Relaxed structures from a DFT study of the aqueous cleavage of the Si-C bond of Si(OSiH3)(OH)2-CH3 (a cluster model of a low-k organosilicate) by F⁻; 3 further explicit waters

They can include metastable forms and fragments. Learned potentials proposed many of the starting structures.

The reactants' complex (1 C, 1 F, 14 H, 6 O and 2 Si atoms, charge -1, singlet), relaxed in B3LYP-D4 in a continuum of water:
24
pbc="F F F"
O 1.772 -0.734 -1.182
Si 0.899 0.642 -0.988
O 1.244 1.392 0.424
O -0.707 0.197 -0.978
Si -2.202 0.893 -0.904
C 1.221 1.783 -2.399
F 1.288 -0.066 2.504
O -1.218 -0.682 2.746
O -1.108 -2.335 0.538
O 1.679 -2.238 1.075
H 1.816 -1.348 -0.399
H 1.263 0.843 1.272
H -3.196 -0.119 -1.329
H -2.265 2.071 -1.803
H -2.498 1.322 0.486
H 2.279 2.091 -2.422
H 0.982 1.293 -3.356
H 0.601 2.69 -2.315
H -1.732 0.112 2.534
H -0.261 -0.395 2.691
H -1.243 -1.782 1.347
H -0.962 -1.671 -0.16
H 0.744 -2.497 0.926
H 1.601 -1.461 1.693

The products' complex (1 C, 1 F, 14 H, 6 O and 2 Si atoms, charge -1, singlet), relaxed in B3LYP-D4 in a continuum of water:
24
pbc="F F F"
O -0.979 0.931 0.995
Si -1.224 -0.619 1.131
O -0.052 -1.482 1.881
O -1.588 -1.372 -0.282
Si -1.831 -1.206 -1.894
C 1.82 -0.646 -1.359
F -2.542 -0.941 2.042
O 1.317 2.062 1.476
O -2.458 2.417 -0.619
O 2.404 -0.348 2.072
H 0.406 1.655 1.307
H 2.119 0.581 1.865
H -1.261 0.068 -2.394
H -3.287 -1.23 -2.183
H -1.183 -2.342 -2.593
H 1.412 -1.59 -0.971
H 1.254 0.195 -0.937
H 1.738 -0.634 -2.455
H 2.877 -0.558 -1.067
H 1.206 2.63 2.253
H -1.892 1.844 -0.021
H -2.085 2.289 -1.504
H 2.969 -0.608 1.328
H 0.86 -1.094 1.931

An intermediate (1 C, 1 F, 14 H, 6 O and 2 Si atoms, charge -1, singlet), relaxed in B3LYP-D4 in a continuum of water:
24
pbc="F F F"
O 0.197 1.164 0.289
Si -0.167 -0.394 0.88
O -0.968 -1.517 -0.119
O 1.389 -0.98 0.296
Si 2.896 -0.377 0.259
C 0.102 -0.77 2.698
F -1.812 0.23 1.267
O 0.444 1.391 -2.43
O -3.362 1.306 -0.713
O -1.819 -0.263 -2.501
H 0.445 1.323 -1.443
H -2.871 0.962 0.063
H 3.124 0.508 -0.918
H 3.223 0.411 1.481
H 3.869 -1.499 0.167
H 1.106 -1.161 2.915
H -0.638 -1.511 3.042
H -0.057 0.138 3.303
H -0.326 -2.117 -0.526
H 1.274 0.976 -2.708
H -0.5 1.809 0.477
H -2.925 0.843 -1.46
H -1.029 0.311 -2.621
H -1.594 -0.782 -1.697

A reactant or product on its own (1 C, 8 H, 3 O and 2 Si atoms, singlet), relaxed in B3LYP-D4 in a continuum of water:
14
pbc="F F F"
C -0.397 -0.706 -1.971
Si 0.187 -0.639 -0.228
O 1.637 -1.423 -0.179
O -0.876 -1.294 0.856
O 0.368 0.902 0.288
Si 0 2.008 1.45
H -0.552 -1.749 -2.29
H -1.351 -0.166 -2.078
H 0.341 -0.245 -2.646
H 2.095 -1.509 0.671
H -1.137 -2.221 0.75
H 0.542 1.575 2.761
H 0.614 3.298 1.059
H -1.471 2.168 1.558

A reactant or product on its own (1 F, 5 H, 3 O and 2 Si atoms, singlet), relaxed in B3LYP-D4 in a continuum of water:
11
pbc="F F F"
O -0.941 -0.602 2.108
Si -0.196 0.343 1.02
O 1.367 0.497 1.417
F -0.907 1.789 1.046
O -0.298 -0.211 -0.478
Si 0.208 -0.415 -2.037
H -1.9 -0.738 2.07
H 1.624 0.772 2.311
H -0.472 0.583 -2.893
H -0.159 -1.785 -2.459
H 1.676 -0.231 -2.105
